Relaxed structures: Fm-3m NiSi2(111) on P63/mmc Zr(0001)

3 cells of NiSi2(111) on 4 of Zr(0001), with [11-2] along [11-20]; the film is strained by −1.7% and −1.7% in the plane and +1.4% along its normal. The learned potential PET-MAD placed the film on the substrate, for up to three pairs of terminations. DFT then relaxed up to 6 Å on each side of the interface, with the rest of the substrate held and the rest of the film rigid, and the same atoms of each slab alone.

The strained slab of Fm-3m NiSi2(111) alone (12 Ni and 24 Si atoms), relaxed in r2SCAN+rVV10:
36
Lattice="6.4726 0 0 -3.2363 5.6055 0 0 0 24" pbc="T T F"
Si 4.324 1.861 6.582
Si 1.088 3.73 6.582
Si -2.148 5.598 6.582
Ni 0.008 1.86 7.331
Ni 3.245 3.728 7.331
Ni 0.008 5.597 7.331
Si 2.166 1.86 8.06
Si -1.071 3.728 8.06
Si 2.166 5.597 8.06
Si 0.009 1.86 9.612
Si 3.245 3.728 9.612
Si 0.009 5.597 9.612
Ni 2.164 1.857 10.428
Ni -1.072 3.725 10.428
Ni 2.164 5.594 10.428
Si 4.321 1.856 11.227
Si 1.085 3.725 11.227
Si -2.151 5.593 11.227
Si 2.166 1.86 12.763
Si -1.07 3.728 12.763
Si 2.166 5.597 12.763
Ni 4.322 1.86 13.545
Ni 1.086 3.729 13.545
Ni -2.151 5.597 13.545
Si 0.008 1.86 14.371
Si 3.244 3.728 14.371
Si 0.008 5.597 14.371
Si 4.322 1.864 15.914
Si 1.086 3.732 15.914
Si -2.151 5.6 15.914
Ni 0.006 1.864 16.664
Ni 3.242 3.733 16.664
Ni 0.006 5.601 16.664
Si 2.165 1.865 17.45
Si -1.072 3.734 17.45
Si 2.165 5.602 17.45
